Relaxed point defects in LiAlSi2O6 (C2/c)

Each is one defect in a periodic cell, named by the atoms that it adds and removes. Nearby atoms may have rearranged, and its site needn't be the most stable one. Unless it was free, the lattice is the bulk crystal's, which may come from another functional.

One Si vacancy (Al14Li14O84Si27), relaxed in r2SCAN:
139
Lattice="1.1221 4.1936 9.7838 -11.3074 0 4.9139 18.9896 -8.3872 -0.0352" pbc="T T T"
Si 15.797 -7.6 1.155
Si 7.087 -3.409 1.242
Al -0.412 -0.813 1.254
O 12.411 -6.116 1.436
O 17.355 -7.697 1.692
Li 3.515 -1.074 1.842
O -4.139 -0.132 2.146
O 10.103 -4.161 2.189
O 7.111 -4.01 2.759
O 2.508 0.097 2.916
O 9.437 -6.364 3.133
O 4.636 -4.861 3.136
O 14.113 -4.882 3.13
O -0.086 -0.69 3.135
O 4.733 -2.212 3.51
Si 10.086 -4.984 3.577
Li 8.124 -2.283 3.606
Li 12.859 -6.489 3.652
Si 6.174 -4.953 3.697
Al 3.379 -3.408 3.671
Li -1.302 -2.25 3.706
Si -4.122 -0.765 3.65
Si 1.483 -0.764 3.724
Si 5.39 -0.783 3.676
Al -1.333 0.757 3.674
O 6.749 -6.425 3.846
O 16.265 -6.453 3.856
O 1.966 -2.296 3.935
O 2.16 -4.929 4.195
O -2.579 -0.679 4.203
O 11.588 -4.964 4.265
O 9.119 -4.169 4.595
O -0.329 -4.123 4.626
O -5.073 0.159 4.599
O 4.511 0.162 4.654
O 6.214 -4.324 5.2
O -8.197 -0.057 5.221
O 1.414 -0.238 5.292
O 8.565 -7.63 5.37
O 9.949 -7.304 5.481
O 13.28 -3.446 5.52
O 3.721 -3.516 5.588
O -1.035 0.703 5.613
O -0.863 -1.925 5.808
O 13.255 -6.179 5.866
O 3.876 -6.145 5.888
O 8.625 -1.992 5.865
Li 2.475 -1.897 6.033
Li 7.291 -6.095 6.133
Li 16.749 -6.122 6.103
Al 2.5 -4.974 6.101
Al 12.159 -4.787 6.058
Si 9.186 -3.462 6.052
Si -0.261 -3.37 6.067
Si 5.262 -3.403 6.148
Al -2.242 -0.775 6.112
Al 7.258 -0.789 6.139
Si -5.062 0.77 6.11
Si 4.5 0.835 6.124
Si 0.512 0.763 6.18
O -3.598 -1.955 6.34
O 1.126 2.222 6.322
O 5.869 -1.947 6.368
O 10.739 -3.648 6.596
O 1.279 -3.477 6.636
O -3.516 0.709 6.671
O 8.272 -4.398 7.009
O -5.986 -0.126 7.094
O 3.512 -0.044 7.064
O 5.296 -4.066 7.635
O 14.785 -4.086 7.599
O 0.535 0.186 7.708
O 12.316 -4.913 7.958
O -1.918 -0.709 8.035
O 7.582 -0.702 8.026
O 12.428 -2.252 8.227
O 7.694 -6.46 8.323
O 3.012 -2.223 8.274
O -1.788 1.947 8.352
Si 8.293 -5.012 8.52
Si 17.804 -4.98 8.504
Al 1.644 -3.356 8.498
Al 11.071 -3.447 8.531
Si 3.564 -0.753 8.521
Si 4.364 -4.994 8.582
Si 13.849 -4.991 8.581
Li 6.321 -2.221 8.571
Si -0.386 -0.787 8.624
Si 9.112 -0.8 8.597
Al -3.159 0.775 8.587
Al 6.312 0.848 8.614
Li 1.58 1.936 8.577
O 9.707 -2.27 8.724
Li -8.001 1.572 8.655
O 0.251 -2.238 8.805
O 4.927 2.033 8.802
O -4.524 1.954 8.85
O 9.844 -4.916 9.052
O -4.366 -0.708 9.121
O 5.093 -0.643 9.095
O 0.354 3.522 9.106
O 7.333 -4.079 9.438
O 16.853 -4.047 9.44
O 2.591 0.08 9.516
O 4.408 -4.348 10.083
O 13.872 -4.293 10.051
O -0.366 -0.185 10.139
O 9.16 -0.19 10.112
O 11.399 -3.487 10.416
O -2.823 0.681 10.509
O 6.691 0.659 10.454
O 6.755 -1.969 10.728
O 2.067 2.24 10.725
O -7.414 2.282 10.788
Al 10.162 -4.987 10.949
Si 7.353 -3.423 10.926
Si 3.516 -3.394 11.043
Si 12.927 -3.376 11.007
Li 10.137 -1.929 10.964
Li 0.722 -1.777 11.021
Al 5.442 -0.718 11.006
Si 2.655 0.786 10.983
Si -1.287 0.775 11.082
Li -4.037 2.262 11.056
O 4.09 -1.941 11.263
O -0.674 2.229 11.25
O 8.9 -3.52 11.452
O -5.28 0.727 11.615
O 4.178 0.703 11.561
O 6.445 -4.353 11.909
O 1.688 -0.11 11.944
O 12.952 -3.992 12.518
O -1.251 0.149 12.582
O -8.523 3.535 12.881
O -3.6 1.973 13.24
Al 9.246 -3.372 13.309
Si 1.738 -0.804 13.42
Li 4.559 -2.251 13.452
Si -7.003 3.459 13.465
